Relaxed surfaces of LaFeC2 (Amm2)

Miller indices refer to the conventional cell with roughly a = 3.9 Å, b = 4.6 Å, c = 6.2 Å. A slab's termination, or an adsorbate's site, needn't be the most stable one. Unless it was free, the lattice is the bulk crystal's, which may come from another functional.

A (111) slab (12 C, 6 Fe and 6 La atoms, net moment 1.3 μB), relaxed in r2SCAN with the first 8 atoms held:
24
Lattice="3.8095 0 0 0.993 5.4956 0 0 0 30.4856" pbc="T T F"
C 0.951 1.914 13.268
C 1.839 1.202 14.081
La 2.732 3.806 14.245
Fe 3.69 0.84 14.494
C 0.951 5.025 15.991
C 1.839 4.312 16.805
La 1.739 1.421 16.969
Fe 3.69 3.95 17.218
C 1.94 1.507 8.419
C 2.874 0.597 8.726
La 3.844 3.21 8.756
Fe 0.84 0.136 9.129
C 1.947 4.27 10.55
C 2.852 3.577 11.353
La 2.715 0.724 11.499
Fe 0.869 3.231 11.784
C 3.756 2.634 18.711
C 0.828 1.931 19.545
La 1.736 4.519 19.665
Fe 2.693 1.558 19.974
C 2.776 0.27 21.389
C 4.576 4.945 22.225
La 0.737 2.043 22.293
Fe 2.67 4.684 22.576

A (102) slab (20 C, 10 Fe and 10 La atoms, net moment 0.9 μB), relaxed in r2SCAN with the first 14 atoms held:
40
Lattice="5.5846 0 0 -1.8916 8.398 0 0 0 26.3054" pbc="T T F"
Fe 2.115 4.095 11.19
Fe -1.623 8.294 11.19
C 5.148 1.046 12.713
C 0.867 3.956 12.683
C 1.41 5.245 12.713
C 2.714 8.155 12.683
La 2.427 1.469 12.858
La 4.273 5.668 12.858
Fe -0.409 2.749 13.622
Fe 1.437 6.948 13.622
C 3.928 2.61 15.115
C 4.471 3.899 15.145
C 0.19 6.809 15.115
C 0.733 8.098 15.145
C 4.156 2.478 7.97
C 4.594 3.714 8.039
C 0.317 6.684 8.037
C 0.917 7.851 7.966
La 1.976 4.17 8.084
La -1.795 8.353 8.051
Fe -0.901 5.442 8.748
Fe 2.821 1.239 8.757
C 1.528 1.106 10.205
C 2.071 2.404 10.24
C 3.377 5.301 10.212
C 3.924 6.597 10.239
La -0.625 2.82 10.515
La 1.228 7.021 10.516
La 5.474 0.128 15.27
La 1.736 4.326 15.27
Fe 2.663 1.407 16.022
Fe -1.075 5.606 16.023
C 1.34 1.328 17.508
C 3.186 5.527 17.509
C 1.892 2.566 17.557
C 3.739 6.765 17.558
La 4.701 3.014 17.681
La 0.963 7.214 17.681
Fe 0.21 0.06 18.275
Fe 2.057 4.259 18.274
